Relaxed structures from a DFT study of Al on Si's site next to Pt on Si's site in Si (Fd-3m)

They can include metastable forms, forms that only their symmetry keeps from distorting, and reference structures, such as a clean host or a free molecule. Many lattices were held, and may come from another functional. Learned potentials proposed many of the starting structures, and made any amorphous part.

A supercell with the defect (1 Al, 1 Pt and 214 Si atoms, net moment 1 μB), relaxed in HSE06:
216
Lattice="16.3327 0 0 0 0 16.3327 0 -16.3327 0" pbc="T T T"
Si 0.677 -15.656 0.689
Si 6.118 -15.651 0.675
Si 11.563 -15.659 0.686
Si 3.405 -12.929 0.683
Si 8.844 -12.933 0.674
Si 14.291 -12.935 0.681
Si 0.683 -10.216 0.673
Si 6.124 -10.209 0.677
Si 11.567 -10.212 0.678
Si 3.401 -7.488 0.676
Si 8.845 -7.488 0.681
Si 14.288 -7.495 0.686
Si 0.674 -4.776 0.693
Si 6.122 -4.765 0.679
Si 11.565 -4.768 0.687
Si 14.28 -2.052 0.698
Si 3.399 -2.044 0.684
Si 8.839 -2.045 0.687
Si 4.765 -14.29 2.041
Si 10.205 -14.29 2.038
Si 15.65 -14.292 2.046
Si 2.043 -11.568 2.041
Si 7.488 -11.568 2.037
Si 12.929 -11.569 2.04
Si 15.653 -8.852 2.037
Si 4.765 -8.845 2.037
Si 10.209 -8.848 2.042
Si 2.044 -6.129 2.043
Si 7.486 -6.124 2.042
Si 12.931 -6.126 2.046
Si 4.765 -3.404 2.043
Si 10.207 -3.402 2.047
Si 2.041 -0.683 2.047
Si 7.483 -0.68 2.038
Si 15.65 -3.409 2.051
Si 12.923 -0.682 2.05
Si 3.405 -15.652 3.402
Si 8.848 -15.652 3.398
Si 14.288 -15.653 3.406
Si 0.681 -12.928 3.401
Si 6.129 -12.929 3.399
Si 11.566 -12.931 3.399
Si 3.404 -10.204 3.399
Si 8.847 -10.208 3.401
Si 14.289 -10.202 3.396
Si 0.68 -7.485 3.398
Si 6.125 -7.485 3.402
Si 11.569 -7.486 3.405
Si 3.402 -4.766 3.401
Si 8.847 -4.764 3.406
Si 14.289 -4.765 3.413
Si 0.679 -2.044 3.407
Si 6.132 -2.043 3.399
Si 11.567 -2.043 3.413
Si 2.042 -14.291 4.761
Si 7.494 -14.286 4.757
Si 12.927 -14.288 4.762
Si 4.769 -11.564 4.756
Si 10.211 -11.567 4.763
Si 15.653 -11.555 4.751
Si 2.047 -8.837 4.755
Si 7.488 -8.844 4.762
Si 12.932 -8.843 4.766
Si 4.766 -6.122 4.764
Si 10.211 -6.122 4.767
Si 15.655 -6.126 4.768
Si 2.044 -3.404 4.764
Si 7.49 -3.4 4.767
Si 12.935 -3.397 4.777
Si 4.778 -0.678 4.752
Si 10.206 -0.678 4.768
Si 15.652 -0.68 4.766
Si 0.681 -15.65 6.122
Si 6.138 -15.651 6.113
Si 11.573 -15.651 6.13
Si 3.407 -12.925 6.114
Si 8.85 -12.928 6.123
Si 14.289 -12.91 6.102
Si 0.68 -10.19 6.108
Si 6.127 -10.206 6.122
Si 11.57 -10.204 6.125
Si 3.404 -7.482 6.123
Si 8.849 -7.483 6.125
Si 14.291 -7.482 6.131
Si 0.681 -4.759 6.131
Si 6.128 -4.762 6.126
Si 11.571 -4.76 6.132
Si 3.422 -2.041 6.104
Si 8.85 -2.04 6.132
Si 14.298 -2.034 6.14
Si 4.783 -14.28 7.464
Si 10.209 -14.289 7.487
Si 15.644 -14.266 7.454
Si 7.492 -11.564 7.482
Si 12.931 -11.567 7.485
Si 2.053 -11.54 7.456
Si 4.769 -8.84 7.482
Si 10.212 -8.841 7.486
Si 15.654 -8.846 7.487
Si 2.043 -6.123 7.487
Si 7.492 -6.12 7.487
Si 12.937 -6.114 7.495
Si 4.764 -3.401 7.486
Si 10.218 -3.394 7.496
Si 15.669 -3.385 7.503
Si 2.065 -0.686 7.457
Si 7.484 -0.677 7.489
Si 12.946 -0.663 7.502
Si 3.423 -15.656 8.805
Si 8.849 -15.651 8.849
Si 14.29 -15.579 8.836
Si 0.672 -12.892 8.791
Si 6.131 -12.926 8.841
Si 11.554 -12.913 8.849
Si 3.406 -10.2 8.841
Si 8.847 -10.199 8.845
Si 14.291 -10.209 8.848
Si 0.681 -7.483 8.848
Si 6.134 -7.485 8.846
Si 11.571 -7.48 8.85
Si 3.42 -4.779 8.849
Si 0.755 -2.044 8.838
Si 8.85 -4.759 8.85
Si 14.297 -4.748 8.858
Si 6.119 -2.038 8.85
Si 11.586 -2.034 8.858
Si 2.077 -14.227 10.101
Si 7.485 -14.29 10.206
Si 12.91 -14.275 10.198
Si 4.774 -11.557 10.197
Si 10.199 -11.56 10.208
Si 15.66 -11.572 10.203
Si 2.043 -8.846 10.206
Si 7.489 -8.844 10.207
Si 12.931 -8.847 10.208
Si 4.774 -6.133 10.209
Si 10.206 -6.125 10.211
Si 15.652 -6.123 10.21
Si 2.057 -3.424 10.201
Si 7.483 -3.399 10.209
Si 12.935 -3.399 10.23
Si 4.753 -0.67 10.207
Si 10.21 -0.68 10.21
Al 15.693 -0.637 10.279
Si 3.406 -12.923 11.549
Si 6.121 -15.651 11.567
Si 11.573 -15.656 11.572
Pt 0.826 -15.536 11.6
Si 14.318 -12.967 11.551
Si 8.845 -12.93 11.569
Si 0.681 -10.209 11.566
Si 6.129 -10.204 11.566
Si 11.58 -10.219 11.567
Si 3.403 -7.487 11.57
Si 8.847 -7.486 11.569
Si 14.29 -7.486 11.57
Si 0.676 -4.761 11.573
Si 6.115 -4.754 11.568
Si 11.565 -4.767 11.572
Si 14.27 -2.065 11.641
Si 3.364 -2.019 11.557
Si 8.846 -2.041 11.571
Si 4.749 -14.294 12.917
Si 10.208 -14.295 12.928
Si 2.041 -11.577 12.918
Si 7.48 -11.573 12.927
Si 12.95 -11.59 12.931
Si 4.762 -8.851 12.928
Si 10.21 -8.856 12.931
Si 15.653 -8.849 12.928
Si 2.038 -6.126 12.929
Si 7.479 -6.123 12.932
Si 12.924 -6.131 12.933
Si 4.744 -3.385 12.934
Si 10.203 -3.407 12.933
Si 7.483 -0.68 12.928
Si 15.658 -14.359 12.954
Si 15.631 -3.436 12.957
Si 1.97 -0.701 12.981
Si 12.901 -0.701 12.955
Si 8.843 -15.653 14.291
Si 14.271 -15.685 14.311
Si 3.381 -15.648 14.285
Si 0.692 -12.951 14.281
Si 6.113 -12.936 14.284
Si 11.572 -12.938 14.288
Si 3.399 -10.215 14.286
Si 8.844 -10.214 14.289
Si 14.294 -10.213 14.288
Si 0.679 -7.489 14.292
Si 6.122 -7.489 14.289
Si 11.566 -7.492 14.292
Si 3.397 -4.764 14.29
Si 8.842 -4.767 14.293
Si 14.284 -4.791 14.314
Si 0.647 -2.082 14.329
Si 6.121 -2.039 14.289
Si 11.545 -2.048 14.313
Si 7.479 -14.292 15.646
Si 4.761 -11.571 15.649
Si 10.209 -11.573 15.648
Si 15.649 -11.581 15.645
Si 2.042 -8.852 15.647
Si 7.486 -8.849 15.65
Si 4.763 -6.126 15.649
Si 4.755 -0.686 15.648
Si 2.041 -14.294 15.664
Si 12.923 -14.293 15.661
Si 12.929 -8.853 15.652
Si 10.206 -6.127 15.653
Si 15.65 -6.141 15.665
Si 2.043 -3.421 15.672
Si 7.482 -3.404 15.653
Si 12.924 -3.409 15.659
Si 10.193 -0.682 15.664
Si 15.642 -0.693 15.677
